Relaxed point defects in TaNCl2 (P63/m)

Each is one defect in a periodic cell, named by the atoms that it adds and removes. Nearby atoms may have rearranged, and its site needn't be the most stable one. Unless it was free, the lattice is the bulk crystal's, which may come from another functional.

One Cl vacancy (Cl35N18Ta18, charge +1), loosely relaxed in r2SCAN+rVV10:
71
Lattice="0 0 11.8989 12.854 0 0 6.427 11.1319 0" pbc="T T T"
Ta 7.425 0.641 0.993
Cl 2.309 2.808 0.987
Cl 8.222 2.984 0.987
Ta 3.625 4.676 0.99
Cl 5.956 5.232 0.998
Ta 8.551 5.667 0.991
N 10.483 5.699 0.991
N 15.452 6.284 0.988
Cl 8.031 7.871 0.991
N 12.701 10.183 0.993
Cl 15.93 10.921 0.998
Cl 10.064 11.119 2.816
N 6.785 0.808 2.886
Cl 13.28 5.518 2.948
Cl 10.99 8.001 2.946
Ta 12.159 10.255 2.938
Cl 11.114 3.16 3.006
N 3.731 4.949 2.981
N 8.779 5.378 2.973
Ta 10.758 5.407 2.994
Ta 15.598 6.663 3.016
Cl 17.388 8.066 2.955
Cl 14.227 8.721 3.178
Ta 7.091 0.947 4.944
Cl 5.013 2.403 4.886
Cl 5.963 5.597 4.944
Cl 8.127 7.97 4.918
N 12.481 10.409 4.931
Cl 9.213 0.121 4.971
Cl 1.884 3.102 4.976
Cl 8.256 3.178 4.985
Ta 3.639 4.548 4.959
Ta 8.501 5.728 4.956
N 10.476 5.741 4.952
N 15.491 6.255 4.964
N 6.745 0.837 6.942
Cl 11.126 3.22 6.942
N 3.758 4.946 6.94
N 8.778 5.458 6.94
Ta 10.754 5.465 6.939
Cl 13.282 5.598 6.937
Ta 15.619 6.646 6.939
Cl 10.975 8.024 6.944
Cl 17.368 8.099 6.937
Cl 14.212 8.792 6.943
Ta 12.153 10.274 6.941
Cl 10.03 11.099 6.944
Cl 9.214 0.121 8.911
Ta 7.092 0.946 8.944
Cl 1.887 3.102 8.904
Cl 8.257 3.178 8.89
Ta 3.64 4.549 8.92
Cl 5.964 5.596 8.936
Ta 8.501 5.728 8.926
N 10.476 5.741 8.928
N 15.492 6.256 8.914
Cl 5.014 2.404 8.993
Cl 8.127 7.97 8.964
N 12.484 10.408 8.953
Cl 14.229 8.723 10.713
Cl 11.114 3.159 10.876
N 3.735 4.951 10.9
N 8.778 5.378 10.907
Ta 10.758 5.406 10.885
Cl 13.28 5.517 10.92
Ta 15.601 6.666 10.859
Cl 10.991 8.001 10.941
Cl 17.394 8.066 10.919
Ta 12.157 10.257 10.944
N 6.787 0.809 10.997
Cl 10.058 11.121 11.064

One Cl vacancy (Cl35N18Ta18, charge -1), loosely relaxed in r2SCAN+rVV10:
71
Lattice="0 0 11.8989 12.854 0 0 6.427 11.1319 0" pbc="T T T"
Ta 7.428 0.583 0.988
Cl 2.17 2.858 0.985
Cl 8.587 2.909 0.992
Cl 5.938 4.496 1.007
Ta 3.561 4.662 0.991
Ta 8.569 5.412 0.989
N 10.483 5.627 0.993
N 15.484 6.351 0.99
Cl 7.721 7.553 0.993
N 12.727 10.119 0.987
Cl 15.979 10.871 0.992
N 6.77 0.892 2.836
Cl 10.023 11.127 2.794
Cl 13.315 5.551 2.934
Cl 10.965 7.973 2.851
Ta 12.159 10.325 2.938
N 3.706 4.961 2.973
N 8.804 5.318 2.992
Ta 10.774 5.465 3.016
Ta 15.617 6.707 3.005
Cl 17.439 8.077 2.957
Cl 11.212 3.212 3.128
Cl 14.248 8.717 3.165
Cl 4.965 2.426 4.842
Cl 9.179 0.157 4.933
Ta 7.008 0.905 4.944
Cl 5.935 5.613 4.937
Cl 8.088 7.943 4.867
N 12.455 10.295 4.913
Cl 1.849 3.153 4.994
Cl 8.226 3.228 5.027
Ta 3.629 4.588 4.963
Ta 8.506 5.686 4.953
N 10.476 5.804 4.957
N 15.509 6.303 4.964
Cl 3.588 0.028 6.942
N 6.783 0.999 6.938
Cl 11.158 3.313 6.941
N 3.748 4.967 6.942
N 8.788 5.491 6.944
Ta 10.758 5.574 6.945
Cl 13.31 5.646 6.945
Ta 15.62 6.698 6.943
Cl 10.979 8.051 6.942
Cl 17.411 8.114 6.939
Cl 14.261 8.809 6.934
Ta 12.173 10.396 6.934
Cl 9.19 0.153 8.929
Ta 7.02 0.906 8.928
Cl 1.857 3.154 8.894
Cl 8.235 3.226 8.874
Ta 3.636 4.59 8.918
Cl 5.939 5.616 8.949
Ta 8.51 5.688 8.928
N 10.48 5.801 8.929
N 15.515 6.306 8.918
Cl 4.974 2.431 9.032
Cl 8.097 7.944 9.024
N 12.466 10.301 8.962
Cl 14.252 8.72 10.708
Cl 11.219 3.21 10.759
N 3.716 4.965 10.912
N 8.806 5.316 10.895
Ta 10.777 5.463 10.877
Cl 13.319 5.553 10.934
Ta 15.623 6.708 10.88
Cl 17.443 8.082 10.928
Ta 12.163 10.324 10.937
N 6.771 0.889 11.035
Cl 10.97 7.971 11.024
Cl 10.029 11.12 11.072

One N vacancy (Cl36N17Ta18, charge +3), loosely relaxed in r2SCAN+rVV10:
71
Lattice="0 0 11.8989 12.854 0 0 6.427 11.1319 0" pbc="T T T"
Cl 9.403 0.167 0.953
Ta 7.403 1.224 0.965
Cl 5.229 2.483 0.95
Cl 2 3.008 0.994
Cl 8.454 3.254 1.025
Ta 3.687 4.509 0.988
Cl 6.053 5.669 0.989
N 10.486 5.765 0.989
Ta 8.521 5.966 0.989
N 15.519 6.193 0.988
Cl 8.231 8.19 0.984
N 6.797 0.508 2.659
Cl 14.147 8.774 2.698
Cl 10.142 11.019 2.714
Cl 11.113 3.179 2.967
N 3.8 4.903 2.973
Ta 10.742 5.412 2.977
N 8.763 5.528 2.964
Cl 13.277 5.56 2.961
Ta 15.621 6.556 2.968
Cl 10.985 7.984 2.983
Cl 17.287 8.095 3.026
Ta 12.179 10.104 3.15
Cl 5.101 2.325 4.771
Cl 8.281 3.091 4.821
Cl 9.184 0.01 4.862
Cl 1.937 3.009 4.947
Ta 7.152 0.985 5.025
Ta 3.633 4.508 4.96
Cl 6.001 5.543 4.996
N 10.462 5.705 4.971
Ta 8.487 5.812 4.958
N 15.473 6.177 4.955
Cl 8.153 8.038 5.004
N 12.424 10.436 4.966
Cl 3.626 0.035 6.929
N 6.877 0.748 6.947
Cl 11.025 3.06 6.94
N 3.753 4.878 6.938
Ta 10.706 5.287 6.942
N 8.734 5.389 6.941
Cl 13.214 5.545 6.932
Ta 15.582 6.569 6.939
Cl 17.298 8.047 6.942
Cl 10.958 8.057 6.937
Cl 14.16 8.753 6.92
Ta 12.069 10.158 6.932
Ta 7.156 0.972 8.903
Cl 1.927 3.009 8.92
Ta 3.627 4.503 8.91
Cl 6.002 5.537 8.893
N 10.46 5.698 8.91
Ta 8.485 5.811 8.921
N 15.466 6.175 8.917
Cl 8.152 8.036 8.874
N 12.419 10.411 8.897
Cl 15.615 11.125 9
Cl 5.094 2.324 9.077
Cl 8.28 3.076 9.066
Ta 12.175 10.092 10.711
Cl 17.268 8.1 10.84
Cl 11.105 3.167 10.927
N 3.794 4.901 10.899
Ta 10.736 5.401 10.907
N 8.759 5.516 10.916
Cl 13.274 5.552 10.909
Ta 15.614 6.549 10.907
Cl 10.976 7.975 10.87
N 6.803 0.521 11.142
Cl 14.123 8.771 11.229
Cl 10.145 11.013 11.171

One N vacancy (Cl36N17Ta18, charge -3), loosely relaxed in r2SCAN+rVV10:
71
Lattice="0 0 11.8989 12.854 0 0 6.427 11.1319 0" pbc="T T T"
Cl 9.322 0.116 0.992
Ta 7.188 0.956 0.985
Cl 5.089 2.441 0.993
Cl 1.893 3.012 0.988
Cl 8.267 3.208 1.012
Ta 3.638 4.51 0.989
Cl 6.027 5.657 0.979
Ta 8.523 5.748 0.977
N 10.506 5.723 0.981
N 15.457 6.198 0.988
Cl 8.188 8.02 0.981
Cl 14.165 8.77 2.727
Cl 10.075 10.984 2.725
N 6.735 0.804 2.902
Cl 11.009 7.962 2.909
Cl 11.11 3.146 2.956
N 3.869 4.886 2.951
N 8.787 5.422 2.957
Ta 10.761 5.417 2.965
Cl 13.278 5.532 2.957
Ta 15.681 6.541 2.98
Cl 17.356 8.118 2.96
Ta 12.235 10.203 2.987
Cl 5.013 2.398 4.84
Cl 9.205 0.074 4.882
Ta 7.041 0.886 4.908
Cl 1.861 3.088 4.941
Cl 6.011 5.619 4.941
Ta 8.519 5.686 4.938
N 10.503 5.706 4.935
N 15.425 6.315 4.928
Cl 8.188 7.962 4.942
N 12.362 10.361 4.898
Cl 8.261 3.173 4.956
Ta 3.613 4.575 4.974
N 6.749 0.874 6.935
Cl 11.136 3.185 6.924
N 3.892 4.765 6.936
N 8.791 5.429 6.931
Ta 10.762 5.465 6.935
Cl 13.305 5.523 6.932
Ta 15.681 6.483 6.936
Cl 11.034 7.919 6.915
Cl 17.392 8.027 6.935
Cl 14.241 8.763 6.949
Ta 12.328 10.27 6.945
Cl 10.093 11.001 6.937
Cl 1.859 3.086 8.924
Cl 8.264 3.17 8.911
Ta 3.61 4.574 8.897
Cl 6.01 5.612 8.932
Ta 8.519 5.678 8.914
N 10.504 5.701 8.926
N 15.424 6.314 8.943
Cl 8.185 7.954 8.92
Cl 9.197 0.065 8.994
Ta 7.032 0.877 8.972
Cl 5.011 2.394 9.047
N 12.342 10.359 8.986
Cl 11.105 3.142 10.915
N 3.865 4.883 10.921
N 8.786 5.416 10.909
Ta 10.761 5.414 10.907
Cl 13.279 5.523 10.913
Ta 15.678 6.535 10.893
Cl 11.012 7.955 10.923
Cl 17.345 8.121 10.906
Ta 12.242 10.2 10.904
N 6.752 0.814 10.975
Cl 14.155 8.767 11.191
Cl 10.082 10.974 11.189

One N vacancy (Cl36N17Ta18, charge +1), loosely relaxed in r2SCAN+rVV10:
71
Lattice="0 0 11.8989 12.854 0 0 6.427 11.1319 0" pbc="T T T"
Cl 9.272 0.142 0.989
Ta 7.202 1.075 0.986
Cl 5.106 2.43 0.987
Cl 1.932 3.053 0.987
Cl 8.297 3.204 0.975
Ta 3.658 4.533 0.986
Cl 6.001 5.631 0.995
N 10.491 5.747 0.988
Ta 8.525 5.826 0.988
N 15.509 6.214 0.987
Cl 8.18 8.063 0.989
Cl 14.177 8.77 2.681
Cl 10.11 11.009 2.727
N 6.797 0.713 2.892
Cl 11.119 3.157 2.945
N 3.776 4.907 2.973
N 8.775 5.431 2.955
Ta 10.746 5.399 2.966
Cl 13.293 5.555 2.989
Ta 15.619 6.576 2.982
Cl 11.004 7.975 2.956
Cl 17.316 8.094 3.014
Ta 12.202 10.158 3.02
Cl 5.034 2.361 4.833
Cl 9.212 0.029 4.912
Ta 7.115 0.9 4.91
Cl 8.276 3.129 4.946
N 10.48 5.703 4.942
N 12.461 10.335 4.916
Cl 1.9 3.061 4.968
Ta 3.654 4.508 4.96
Cl 5.978 5.561 4.972
Ta 8.507 5.708 4.952
N 15.504 6.211 4.956
Cl 8.14 7.95 4.955
N 6.747 0.814 6.932
Cl 11.146 3.196 6.938
N 3.765 4.893 6.938
N 8.784 5.422 6.937
Ta 10.754 5.442 6.935
Cl 13.3 5.564 6.935
Ta 15.615 6.591 6.939
Cl 10.996 7.97 6.937
Cl 17.354 8.059 6.938
Cl 14.219 8.77 6.929
Ta 12.182 10.258 6.938
Cl 10.054 11.066 6.94
Cl 1.901 3.061 8.909
Cl 8.279 3.132 8.914
Ta 3.657 4.506 8.911
Cl 5.98 5.564 8.911
Ta 8.508 5.711 8.923
N 10.481 5.71 8.932
N 15.505 6.211 8.919
Cl 8.142 7.954 8.914
Cl 9.22 0.029 8.957
Ta 7.124 0.897 8.965
Cl 5.038 2.366 9.039
N 12.47 10.334 8.957
Cl 11.121 3.164 10.926
N 3.779 4.908 10.902
N 8.777 5.437 10.918
Ta 10.749 5.406 10.906
Cl 13.294 5.561 10.877
Ta 15.624 6.577 10.894
Cl 11.01 7.984 10.943
Cl 17.324 8.092 10.862
Ta 12.21 10.166 10.856
N 6.804 0.729 10.974
Cl 10.119 11.015 11.138
Cl 14.186 8.776 11.186

One N vacancy (Cl36N17Ta18, charge +2, atomic moments summing to 0.8 μB), loosely relaxed in r2SCAN+rVV10:
71
Lattice="0 0 11.8989 12.854 0 0 6.427 11.1319 0" pbc="T T T"
Cl 9.393 0.183 0.943
Ta 7.386 1.245 0.956
Cl 5.209 2.514 0.956
Cl 1.985 3.033 0.989
Cl 8.446 3.274 1.045
Ta 3.685 4.528 0.984
Cl 6.048 5.694 0.978
N 10.497 5.787 0.985
Ta 8.531 5.958 0.985
N 15.524 6.212 0.983
Cl 8.229 8.186 0.969
N 6.759 0.521 2.623
Cl 14.156 8.776 2.74
Cl 10.099 11.021 2.73
N 8.772 5.517 2.949
Cl 11.132 3.185 2.95
N 3.803 4.915 2.965
Ta 10.747 5.42 2.968
Cl 13.289 5.569 2.959
Ta 15.624 6.575 2.968
Cl 10.975 7.981 2.979
Cl 17.301 8.105 3.021
Ta 12.153 10.114 3.124
Cl 5.069 2.34 4.748
Cl 8.273 3.108 4.797
Cl 9.175 0.023 4.854
Cl 1.92 3.032 4.923
Ta 3.646 4.502 4.942
N 15.495 6.187 4.947
N 12.366 10.431 4.938
Ta 7.118 0.954 5.026
Cl 5.989 5.549 4.989
N 10.469 5.705 4.95
Ta 8.495 5.753 4.953
Cl 8.148 7.984 5.02
Cl 11.102 3.14 6.921
N 3.757 4.864 6.932
N 8.762 5.37 6.932
Ta 10.736 5.375 6.936
Cl 13.275 5.55 6.92
Ta 15.606 6.551 6.936
Cl 11.008 8 6.942
Cl 17.324 8.039 6.94
Cl 14.2 8.784 6.914
Ta 12.184 10.216 6.949
Cl 10.087 11.108 6.932
N 6.839 0.847 6.953
Cl 1.908 3.025 8.924
Ta 3.644 4.483 8.911
Cl 5.986 5.528 8.887
Ta 8.491 5.714 8.917
N 10.465 5.672 8.921
N 15.486 6.176 8.912
Cl 8.139 7.947 8.865
Ta 7.125 0.891 8.953
N 12.336 10.37 8.951
Cl 15.609 11.093 9.026
Cl 5.053 2.329 9.1
Cl 8.277 3.072 9.065
Cl 10.963 7.957 10.838
Cl 17.266 8.115 10.819
Ta 12.153 10.091 10.772
N 3.794 4.909 10.895
Ta 10.738 5.397 10.91
N 8.767 5.483 10.926
Cl 13.287 5.559 10.889
Ta 15.615 6.556 10.89
Cl 11.126 3.163 10.955
N 6.769 0.563 11.146
Cl 14.109 8.769 11.274
Cl 10.121 10.996 11.255

One Ta vacancy (Cl36N18Ta17, charge -5), loosely relaxed in r2SCAN+rVV10:
71
Lattice="0 0 11.8989 12.854 0 0 6.427 11.1319 0" pbc="T T T"
Cl 4.917 2.559 0.984
Cl 14.573 3.169 0.982
Cl 8.13 3.264 0.989
Ta 3.614 4.45 0.987
Ta 8.457 5.573 0.993
Cl 5.934 5.691 0.985
N 10.477 5.698 0.993
N 15.497 6.309 0.987
Cl 8.13 7.891 0.997
N 12.339 9.976 0.987
Cl 17.86 10.825 1.091
Ta 12.133 10.345 2.82
Cl 11.12 3.192 2.939
Ta 10.753 5.463 2.95
Ta 15.643 6.704 2.923
N 6.627 0.832 3.018
N 3.716 4.917 2.953
N 8.78 5.436 2.985
Cl 13.283 5.564 3.001
Cl 17.452 8.054 2.963
Cl 14.318 8.754 2.959
Cl 9.92 11.058 2.952
Cl 10.985 7.903 3.11
Cl 9.254 0.109 4.942
Ta 7.05 0.817 4.866
Cl 1.826 3.122 4.948
Ta 3.622 4.565 4.921
Cl 5.948 5.61 4.942
Ta 8.529 5.647 4.95
N 15.513 6.277 4.947
Cl 4.966 2.449 4.976
Cl 8.24 3.195 4.991
N 10.482 5.645 4.966
Cl 8.136 7.923 4.993
N 12.531 10.25 4.959
N 6.621 0.837 6.935
Cl 11.139 3.151 6.946
N 3.733 4.918 6.935
N 8.776 5.416 6.942
Ta 10.741 5.431 6.941
Cl 13.299 5.525 6.933
Ta 15.621 6.636 6.934
Cl 11.001 7.888 6.938
Cl 17.427 8.066 6.932
Cl 14.263 8.714 6.936
Ta 12.138 10.317 6.935
Cl 9.922 11.004 6.936
Cl 9.255 0.112 8.92
Cl 4.971 2.452 8.896
Cl 1.83 3.123 8.922
Cl 8.242 3.199 8.9
Ta 3.625 4.569 8.944
Cl 5.948 5.616 8.929
Ta 8.53 5.651 8.931
N 10.483 5.651 8.917
N 15.515 6.279 8.923
Cl 8.138 7.928 8.889
N 12.529 10.253 8.913
Ta 7.049 0.82 9.004
Cl 10.981 7.905 10.782
N 6.632 0.833 10.854
Cl 11.124 3.198 10.946
N 3.717 4.921 10.917
N 8.781 5.442 10.898
Ta 10.75 5.47 10.935
Cl 13.287 5.569 10.866
Cl 17.449 8.058 10.91
Cl 14.316 8.757 10.91
Cl 9.925 11.061 10.918
Ta 15.64 6.698 10.951
Ta 12.138 10.347 11.053

One interstitial Cl atom (Cl37N18Ta18, charge +1), loosely relaxed in r2SCAN+rVV10:
73
Lattice="0 0 11.8989 12.854 0 0 6.427 11.1319 0" pbc="T T T"
Cl 13.144 2.859 0.215
Cl 9.368 0.107 1.02
Ta 7.235 0.878 1.02
Cl 5.142 2.413 1.024
Cl 8.316 3.2 0.976
Ta 3.85 4.576 0.981
Cl 5.987 5.652 0.966
Ta 8.612 5.711 1.046
N 10.558 5.706 1.029
N 15.551 6.144 0.979
N 12.664 10.326 1.004
Cl 8.189 7.953 1.076
Cl 2.194 2.675 1.232
Cl 13.356 5.459 2.93
N 6.824 0.81 2.987
N 3.822 4.86 2.981
N 8.842 5.412 3.013
Ta 10.822 5.41 3.037
Ta 15.667 6.563 2.995
Cl 11.099 7.96 2.999
Cl 17.428 8.003 2.957
Cl 14.317 8.701 2.979
Ta 12.266 10.224 2.991
Cl 10.131 11.017 2.99
Cl 11.128 3.156 3.085
Cl 6.043 5.576 4.925
Cl 9.349 0.082 4.955
Ta 7.226 0.897 4.969
Cl 5.095 2.377 4.958
Cl 1.942 3.036 4.99
Cl 8.325 3.162 5.005
Ta 3.71 4.468 4.964
Ta 8.551 5.736 4.991
N 10.537 5.742 4.988
N 15.554 6.184 4.953
Cl 8.198 7.978 4.989
N 12.655 10.321 4.968
N 6.827 0.812 6.949
N 3.853 4.894 6.927
Cl 13.35 5.552 6.941
Ta 15.704 6.599 6.927
Cl 17.471 8.028 6.914
Ta 12.261 10.231 6.947
Cl 11.179 3.189 6.978
N 8.835 5.422 6.96
Ta 10.821 5.432 6.956
Cl 11.082 7.986 6.974
Cl 14.342 8.734 6.955
Cl 10.136 11.048 6.951
Cl 1.947 3.037 8.849
Cl 9.349 0.101 8.925
Ta 7.223 0.908 8.92
Cl 5.115 2.391 8.91
Ta 3.711 4.475 8.888
Ta 8.547 5.746 8.921
N 10.53 5.754 8.93
N 15.584 6.198 8.905
Cl 8.18 7.986 8.908
N 12.657 10.335 8.935
Cl 8.353 3.181 8.995
Cl 6.036 5.578 8.964
Cl 13.297 5.664 10.727
N 6.833 0.831 10.923
Cl 11.109 3.197 10.86
N 3.786 4.838 10.888
N 8.838 5.495 10.927
Ta 10.783 5.59 10.908
Ta 15.665 6.567 10.874
Cl 17.42 8.007 10.91
Cl 14.315 8.737 10.932
Ta 12.278 10.277 10.91
Cl 10.144 11.086 10.91
Cl 10.974 8.03 10.971

One interstitial Cl atom (Cl37N18Ta18, charge -1), loosely relaxed in r2SCAN+rVV10:
73
Lattice="0 0 11.8989 12.854 0 0 6.427 11.1319 0" pbc="T T T"
Cl 13.65 7.998 0.475
Cl 5.119 2.339 0.836
Cl 8.147 7.977 0.793
Ta 8.504 5.724 0.884
N 10.472 5.722 0.892
Cl 8.288 3.174 0.98
Cl 5.957 5.58 1.025
Ta 7.175 0.889 1.064
Ta 3.645 4.494 1.057
N 15.46 6.118 1.12
N 12.598 10.356 1.101
Cl 1.944 2.965 1.15
Cl 9.318 0.078 1.292
Cl 10.989 8.015 2.843
Cl 11.094 3.235 2.916
N 8.762 5.492 2.886
Ta 10.734 5.495 2.889
N 6.717 0.879 3.048
Cl 17.353 8.06 2.996
Cl 10.021 11.095 2.98
N 3.786 4.901 3.08
Cl 13.266 5.557 3.078
Ta 15.619 6.577 3.071
Ta 12.168 10.312 3.057
Cl 14.229 8.766 3.386
Cl 8.209 3.247 4.842
Cl 8.126 8.042 4.847
Ta 8.48 5.786 4.859
N 10.452 5.786 4.87
Ta 7.071 0.973 5.041
Cl 4.989 2.426 5.024
N 12.477 10.427 5.023
Cl 9.216 0.204 5.094
Cl 1.858 3.083 5.064
Ta 3.63 4.53 5.059
Cl 5.958 5.664 5.067
N 15.479 6.215 5.052
Cl 11.073 3.204 6.735
Cl 14.122 8.707 6.679
N 8.745 5.482 6.844
Ta 10.717 5.462 6.84
Cl 10.938 7.984 6.927
N 6.644 0.883 6.998
N 3.77 4.923 7.037
Cl 13.253 5.531 7.045
Ta 15.587 6.584 7.042
Ta 12.12 10.291 7.007
Cl 17.291 8.107 7.103
Cl 9.971 11.071 7.061
Cl 9.279 0.223 8.699
Cl 8.217 3.197 8.718
N 10.437 5.601 8.837
Ta 8.476 5.662 8.836
Cl 1.978 2.97 8.925
Cl 8.117 7.923 8.868
N 12.533 10.347 8.948
Ta 7.088 0.887 8.986
N 15.464 6.172 9.013
Ta 3.635 4.545 9.067
Cl 5.923 5.617 9.099
Cl 5.112 2.348 9.291
Cl 14.389 8.595 9.746
Cl 11.1 7.791 10.547
Cl 10.995 3.058 10.83
Ta 10.724 5.337 10.81
N 8.745 5.365 10.829
Cl 13.255 5.227 10.852
N 7.07 0.554 10.975
N 3.656 4.92 11.014
Ta 15.365 6.666 11.041
Ta 12.597 9.899 11.014
Cl 10.404 10.708 11.032
Cl 17.161 8.074 11.203

One interstitial N atom (Cl36N19Ta18, charge +1), loosely relaxed in r2SCAN+rVV10:
73
Lattice="0 0 11.8989 12.854 0 0 6.427 11.1319 0" pbc="T T T"
N 12.426 8.55 0.643
Cl 8.404 3.243 0.82
N 10.532 6.047 0.878
Ta 8.572 6.167 0.873
Cl 8.251 8.384 0.875
Cl 1.947 3.133 0.971
Ta 3.695 4.576 0.99
Cl 6.113 5.677 1.007
N 15.581 6.306 0.985
Ta 7.375 1.231 1.066
Cl 5.155 2.499 1.068
Cl 9.328 0.087 1.183
N 12.383 9.628 1.197
Cl 11.134 3.3 2.717
N 8.782 5.593 2.803
N 6.748 0.633 2.85
Ta 10.753 5.546 2.851
Cl 13.292 5.655 2.866
N 3.78 4.958 2.973
Ta 15.633 6.672 2.968
Cl 17.407 8.099 3.007
Cl 10.027 11.124 3.002
Ta 12.112 10.245 3.249
Cl 10.956 8.023 3.292
Cl 14.28 8.789 3.308
Cl 8.211 3.152 4.538
N 10.433 5.646 4.848
Ta 8.462 5.703 4.833
Cl 1.858 3.07 4.863
Ta 3.59 4.544 4.932
Cl 8.083 7.936 4.945
Cl 5.02 2.365 5.02
Cl 5.949 5.543 4.99
N 15.469 6.23 4.958
N 12.498 10.442 5.125
Cl 9.21 0.178 5.164
Ta 7.087 0.996 5.203
Cl 11.028 3.094 6.798
Ta 10.699 5.334 6.821
N 8.721 5.358 6.819
Cl 11.004 8 6.768
N 3.693 4.87 6.939
Cl 13.23 5.523 6.944
Ta 15.571 6.585 6.942
Cl 17.327 8.033 6.925
N 6.776 0.845 7.095
Cl 14.198 8.748 7.083
Ta 12.136 10.218 7.12
Cl 10.031 11.069 7.157
Cl 8.045 7.911 8.678
Cl 5.942 5.501 8.816
N 10.428 5.618 8.8
Ta 8.469 5.675 8.811
Ta 3.616 4.528 8.93
N 15.498 6.21 8.935
Cl 9.225 0.2 9.013
Cl 1.892 3.039 8.974
Cl 8.259 3.192 9.02
N 12.516 10.384 9.044
Ta 7.06 0.909 9.162
Cl 5.041 2.315 9.295
Cl 11.032 7.984 10.121
Cl 14.482 8.824 10.693
Ta 10.767 5.562 10.805
Cl 4.681 8.019 10.849
Cl 11.159 3.32 10.913
N 3.819 4.93 10.915
N 8.783 5.616 10.858
Ta 15.711 6.656 10.906
Cl 13.298 5.703 10.952
Ta 12.187 9.965 11.027
N 6.859 0.582 11.222
Cl 10.126 10.906 11.243

One interstitial N atom (Cl36N19Ta18, charge +3), loosely relaxed in r2SCAN+rVV10:
73
Lattice="0 0 11.8989 12.854 0 0 6.427 11.1319 0" pbc="T T T"
N 12.424 8.807 0.648
Cl 9.454 0.227 0.667
Ta 7.432 1.25 0.767
Cl 5.21 2.556 0.755
Ta 3.722 4.585 1.043
Cl 6.099 5.757 1.049
N 10.547 5.911 1.049
N 15.54 6.307 1.038
Cl 8.338 8.316 1.018
Cl 2.009 3.114 1.069
Ta 8.574 6.079 1.053
N 12.704 7.86 1.168
Cl 8.356 3.302 1.304
N 6.719 0.278 2.183
Cl 10.099 11.015 2.733
Cl 11.119 3.239 2.977
N 3.817 4.975 3.011
Ta 10.779 5.471 3.049
N 8.804 5.645 3.02
Ta 15.667 6.654 3.017
Cl 13.294 5.582 3.088
Cl 17.388 8.127 3.054
Ta 12.153 10.125 3.136
Cl 14.279 8.816 3.294
Cl 10.977 8.019 3.428
Cl 5.173 2.443 4.504
Cl 8.31 3.246 4.794
Cl 9.174 0.216 4.886
N 12.448 10.681 4.907
Cl 1.997 3.043 5.006
Ta 3.655 4.59 5.017
Ta 8.497 5.815 5.024
N 15.493 6.239 5.01
Cl 5.984 5.618 5.094
N 10.463 5.659 5.062
Cl 8.127 8.044 5.145
Ta 7.134 1.177 5.175
Cl 3.579 0.156 6.767
Cl 14.119 8.834 6.812
Ta 12 10.229 6.834
Cl 10.937 8.175 6.929
N 6.828 0.939 6.975
Cl 10.958 2.925 7.01
N 3.73 4.937 6.999
Ta 10.684 5.148 7.011
N 8.711 5.344 7.007
Cl 13.137 5.599 6.98
Ta 15.568 6.635 7
Cl 17.277 8.113 7.033
Cl 9.192 0.156 8.809
Cl 8.126 8.02 8.826
N 12.325 10.53 8.768
Ta 7.133 1.076 8.95
N 10.446 5.602 8.946
Cl 5.028 2.399 9.009
Cl 1.865 3.087 9.021
Ta 3.583 4.559 8.977
Cl 5.994 5.573 8.95
Ta 8.464 5.796 8.96
N 15.441 6.235 8.966
Cl 8.228 3.152 9.345
Cl 10.951 7.98 10.382
Cl 14.278 8.814 10.433
Ta 12.15 10.108 10.57
N 6.815 0.552 10.941
N 3.8 4.984 10.946
Cl 17.372 8.136 10.936
Ta 10.738 5.441 10.964
N 8.779 5.592 10.992
Cl 13.263 5.664 11.039
Ta 15.66 6.652 10.965
Cl 11.091 3.213 11.093
Cl 10.151 11.013 11.143

One interstitial N atom (Cl36N19Ta18, charge -1), loosely relaxed in r2SCAN+rVV10:
73
Lattice="0 0 11.8989 12.854 0 0 6.427 11.1319 0" pbc="T T T"
Cl 9.319 0.092 0.97
Ta 7.118 0.893 0.979
Cl 5.028 2.503 0.97
Cl 1.87 3.095 1.004
Cl 8.302 3.122 0.992
Ta 3.651 4.512 0.998
Cl 6.019 5.633 1
N 10.515 5.644 0.998
Ta 8.532 5.688 0.999
N 15.52 6.265 0.998
Cl 8.223 7.946 1.005
N 13.029 9.996 0.98
N 11.803 10.829 0.98
Cl 11.076 7.92 2.892
Ta 12.207 10.185 2.928
N 6.793 0.768 2.964
Cl 11.142 3.139 3.015
N 3.782 4.91 2.972
N 8.813 5.398 2.977
Ta 10.788 5.391 2.975
Cl 13.323 5.507 2.986
Ta 15.651 6.624 2.973
Cl 17.423 8.061 2.957
Cl 14.295 8.686 3.282
Cl 10.026 10.92 3.323
Ta 7.123 0.886 4.935
Cl 5.076 2.424 4.906
Cl 8.192 7.965 4.913
Cl 9.284 0.125 4.998
Cl 1.926 3.073 4.981
Cl 8.293 3.191 4.994
Ta 3.685 4.53 4.963
Cl 6.005 5.621 4.957
Ta 8.548 5.708 4.956
N 10.519 5.719 4.956
N 15.547 6.222 4.968
N 12.55 10.352 4.957
N 6.743 0.838 6.928
N 3.804 4.905 6.946
N 8.816 5.464 6.947
Ta 10.785 5.466 6.947
Cl 13.323 5.553 6.944
Ta 15.655 6.613 6.949
Cl 14.261 8.732 6.928
Ta 12.173 10.281 6.929
Cl 10.041 11.079 6.923
Cl 11.151 3.208 6.953
Cl 11.014 7.985 6.951
Cl 17.414 8.07 6.951
Cl 9.28 0.126 8.857
Ta 7.122 0.885 8.922
Cl 5.071 2.42 8.942
Cl 1.922 3.075 8.917
Cl 8.288 3.194 8.897
Ta 3.682 4.529 8.931
Ta 8.547 5.708 8.938
N 10.518 5.723 8.939
N 15.545 6.222 8.924
N 12.551 10.352 8.904
Cl 6.004 5.62 8.951
Cl 8.19 7.965 8.977
Cl 10.025 10.916 10.522
Cl 14.287 8.68 10.57
N 6.792 0.769 10.893
Cl 11.139 3.141 10.877
N 3.78 4.909 10.92
N 8.812 5.403 10.918
Ta 10.786 5.394 10.917
Cl 13.322 5.506 10.911
Ta 15.648 6.62 10.924
Cl 17.414 8.065 10.94
Ta 12.207 10.184 10.93
Cl 11.072 7.921 11.017
